Relaxed crystal structures

LaUTe4 (P4mm), relaxed in r2SCAN:
{"group": "P4mm", "cell": {"a": 4.542, "c": 9.171}, "sites": [["U", "1a", 0, 0, 0.266], ["La", "1b", 0.5, 0.5, 0.7232], ["Te", "2c", 0.5, 0, -0.0016], ["Te", "1a", 0, 0, 0.6236], ["Te", "1b", 0.5, 0.5, 0.3589]]}
